Relaxed structures: Sc2GaSn3

Films of Sc2GaSn3 were cut with (001) or (101) faces. Each has the bulk's composition, and bare surfaces. Indices refer to the conventional cell of the ordered crystal (I41/amd). The in-plane lattice was held at the bulk's, and all atoms relaxed.

Sc2GaSn3 (I41/amd), relaxed in PBEsol:
{"group": "I4_1/amd", "origin": 2, "cell": {"a": 4.129, "c": 30.186}, "sites": [["Ga", "4b", 0, 0.25, 0.375], ["Sc", "8e", 0, 0.25, 0.0479], ["Sn", "4a", 0, 0.25, 0.875], ["Sn", "8e", 0, 0.25, 0.2145]]}

Sc2GaSn3 (I41/amd), relaxed in r2SCAN+D3(BJ):
{"group": "I4_1/amd", "origin": 2, "cell": {"a": 4.132, "c": 30.412}, "sites": [["Ga", "4a", 0, 0.25, 0.875], ["Sc", "8e", 0, 0.25, 0.2018], ["Sn", "4b", 0, 0.25, 0.375], ["Sn", "8e", 0, 0.25, 0.0351]]}

The (001) surface of Sc2GaSn3 (I41/amd), 15.1 Å film, relaxed in r2SCAN:
12
Lattice="4.1554 0 0 0 4.1554 0 0 0 25.9487" pbc="T T F"
Sn 2.078 2.078 6.334
Sc 0 0 6.766
Ga 2.078 0 9.026
Sn 0 2.078 9.071
Sc 2.078 2.078 11.469
Sn 0 0 11.914
Sn 2.078 0 14.035
Sc 0 2.078 14.479
Ga 0 0 16.922
Sn 2.078 2.078 16.877
Sc 2.078 0 19.182
Sn 0 2.078 19.614

The (001) surface of Sc2GaSn3 (I41/amd), 15.1 Å film, relaxed in PBEsol:
12
Lattice="4.1285 0 0 0 4.1285 0 0 0 25.9487" pbc="T T F"
Sn 2.064 2.064 6.454
Sc 0 0 6.871
Ga 2.064 0 9.115
Sn 0 2.064 9.144
Sc 2.064 2.064 11.513
Sn 0 0 11.911
Sn 2.064 0 14.038
Sc 0 2.064 14.436
Ga 0 0 16.834
Sn 2.064 2.064 16.804
Sc 2.064 0 19.078
Sn 0 2.064 19.495

The (001) surface of Sc2GaSn3 (I41/amd), 15.1 Å film, relaxed in r2SCAN+D3(BJ):
12
Lattice="4.1312 0 0 0 4.1312 0 0 0 25.9487" pbc="T T F"
Sn 2.066 2.066 6.373
Sc 0 0 6.808
Ga 2.066 0 9.072
Sn 0 2.066 9.104
Sc 2.066 2.066 11.484
Sn 0 0 11.917
Sn 2.066 0 14.032
Sc 0 2.066 14.465
Sn 2.066 2.066 16.844
Ga 0 0 16.877
Sc 2.066 0 19.14
Sn 0 2.066 19.576

The (101) surface of Sc2GaSn3 (I41/amd), 8.2 Å film, relaxed in r2SCAN:
24
Lattice="4.1554 0 0 -2.0777 15.4928 0 0 0 20.7893" pbc="T T F"
Sn 0 10.187 6.903
Sc 0 5.782 7.071
Sn 2.078 7.921 7.089
Sc 2.078 12.551 7.263
Ga 0 14.459 7.535
Sn 0 2.819 7.837
Sn 2.078 4.635 8.79
Ga 0 7.589 9.269
Sn 0 12.101 9.295
Sn 2.078 14.961 9.316
Sc 2.078 9.749 9.38
Sc 2.078 1.685 9.9
Sc 0 4.781 10.89
Sc 2.078 12.21 11.409
Sn 2.078 6.998 11.473
Sn 0 9.858 11.495
Ga 0 14.37 11.521
Sn 0 1.831 11.999
Sn 2.078 3.647 12.952
Ga 0 7.5 13.254
Sc 2.078 9.408 13.526
Sc 2.078 0.685 13.718
Sn 2.078 14.038 13.7
Sn 0 11.772 13.887

The (101) surface of Sc2GaSn3 (I41/amd), 8.2 Å film, relaxed in PBEsol:
24
Lattice="4.1285 0 0 -2.0643 15.2336 0 0 0 20.7893" pbc="T T F"
Sc 0 5.63 6.96
Sn 2.064 7.768 7.019
Sn 0 10.147 6.955
Sc 2.064 12.459 7.356
Ga 0 14.431 7.677
Sn 0 2.696 7.908
Sn 2.064 4.616 8.729
Ga 0 7.461 9.118
Sc 2.064 9.614 9.312
Sn 0 11.962 9.37
Sn 2.064 14.72 9.529
Sc 2.064 1.721 9.97
Sc 0 4.637 10.819
Sn 2.064 6.872 11.26
Sn 0 9.63 11.419
Sc 2.064 11.978 11.477
Ga 0 14.131 11.672
Sn 0 1.742 12.06
Sn 2.064 3.662 12.882
Ga 0 7.161 13.112
Sc 2.064 9.133 13.433
Sc 2.064 0.728 13.829
Sn 0 11.445 13.834
Sn 2.064 13.824 13.77

The (101) surface of Sc2GaSn3 (I41/amd), 8.2 Å film, relaxed in r2SCAN+D3(BJ):
24
Lattice="4.1312 0 0 -2.0656 15.3498 0 0 0 20.7893" pbc="T T F"
Sn 0 10.143 6.917
Sc 0 5.696 7.017
Sn 2.066 7.844 7.06
Sc 2.066 12.492 7.285
Ga 0 14.415 7.587
Sn 0 2.743 7.838
Sn 2.066 4.591 8.754
Ga 0 7.513 9.204
Sn 0 12.018 9.319
Sc 2.066 9.67 9.354
Sn 2.066 14.831 9.395
Sc 2.066 1.692 9.937
Sc 0 4.714 10.852
Sn 2.066 6.925 11.394
Sc 2.066 12.087 11.436
Sn 0 9.738 11.471
Ga 0 14.243 11.586
Sn 0 1.816 12.035
Sn 2.066 3.664 12.951
Ga 0 7.341 13.203
Sc 2.066 9.265 13.504
Sn 2.066 13.913 13.73
Sc 2.066 0.71 13.772
Sn 0 11.613 13.873
